Relaxed structures: PoS

One point defect at a time was put into PoS: Po vacancy (1-fold site); O interstitial. The perfect cell has 24 atoms. In each cell the atoms and the lattice relaxed.

PoS (P1), relaxed in PBEsol:
24
Lattice="8.0813 0.2597 -0.1039 -3.7838 -7.6769 0.0758 3.9076 -0.0849 -10.837" pbc="T T T"
S 2.379 -6.991 -9.054
S 6.419 -6.861 -9.106
S 4.271 -3.152 -9.092
S 8.311 -3.022 -9.144
Po 6.201 -1.223 -7.252
Po 0.268 -5.191 -7.162
Po 4.309 -5.061 -7.214
Po 2.16 -1.352 -7.2
Po 6.283 -3.811 -5.176
Po 4.134 -0.102 -5.162
Po 8.175 0.028 -5.214
Po 2.242 -3.941 -5.124
S 2.441 -6.771 -3.297
S 0.292 -3.062 -3.283
S 4.333 -2.933 -3.335
S -1.6 -6.901 -3.245
S 6.291 -0.574 -1.884
S 0.359 -4.543 -1.794
S 4.399 -4.413 -1.846
S 2.251 -0.704 -1.832
Po 2.335 -3.724 -0.057
Po 4.226 0.114 -0.095
Po -1.706 -3.854 -0.005
Po 0.186 -0.016 -0.043

PoS (P1), relaxed in r2SCAN (doubtful: it relaxed to a cell whose proportions differ from the given one's by over 8%):
24
Lattice="8.3103 0.1327 -0.0456 -3.7492 -8.338 0.0243 3.9472 -0.2004 -10.6731" pbc="T T T"
S 2.605 -7.828 -8.903
S 6.76 -7.761 -8.925
S 4.479 -3.659 -8.915
S 8.634 -3.592 -8.938
Po 0.327 -5.624 -7.082
Po 4.482 -5.558 -7.105
Po 2.201 -1.455 -7.094
Po 6.356 -1.389 -7.117
Po 2.222 -4.334 -5.079
Po 6.377 -4.267 -5.102
Po 4.096 -0.165 -5.091
Po 8.252 -0.098 -5.114
S 2.71 -7.537 -3.264
S 0.429 -3.435 -3.253
S 4.584 -3.368 -3.276
S -1.446 -7.604 -3.241
S 0.52 -4.922 -1.812
S 4.675 -4.856 -1.835
S 2.394 -0.753 -1.824
S 6.55 -0.687 -1.847
Po 4.206 0.01 -0.054
Po -1.824 -4.225 -0.019
Po 2.331 -4.159 -0.042
Po 0.051 -0.056 -0.031

A neutral O interstitial in PoS (P1), 24-atom cell, relaxed in PBEsol:
25
Lattice="8.0106 0.257 -0.0884 -3.7449 -7.8299 -0.0472 3.8564 -0.2563 -10.9553" pbc="T T T"
Po 4.283 -7.906 -11.045
S 8.216 -3.275 -9.354
S 2.254 -7.265 -9.342
S 6.319 -7.072 -9.287
S 4.286 -3.422 -9.298
Po 5.811 -1.538 -7.722
Po 0.268 -5.366 -7.306
Po 4.336 -5.245 -7.264
Po 9.923 -1.073 -7.253
O 6.317 -0.177 -6.129
Po 2.203 -4.04 -5.272
Po 6.272 -3.829 -5.319
Po 4.437 -7.608 -5.064
Po 4.217 -0.074 -5.132
S 4.313 -2.988 -3.468
S -1.397 -7.027 -3.369
S 0.301 -3.083 -3.411
S 2.302 -6.86 -3.329
S 4.422 -4.485 -1.998
S 0.353 -4.554 -1.922
S 6.165 -0.581 -1.861
S 2.261 -0.691 -1.827
Po 2.336 -3.811 -0.155
Po -3.621 -7.784 -0.112
Po -1.736 -3.912 -0.121
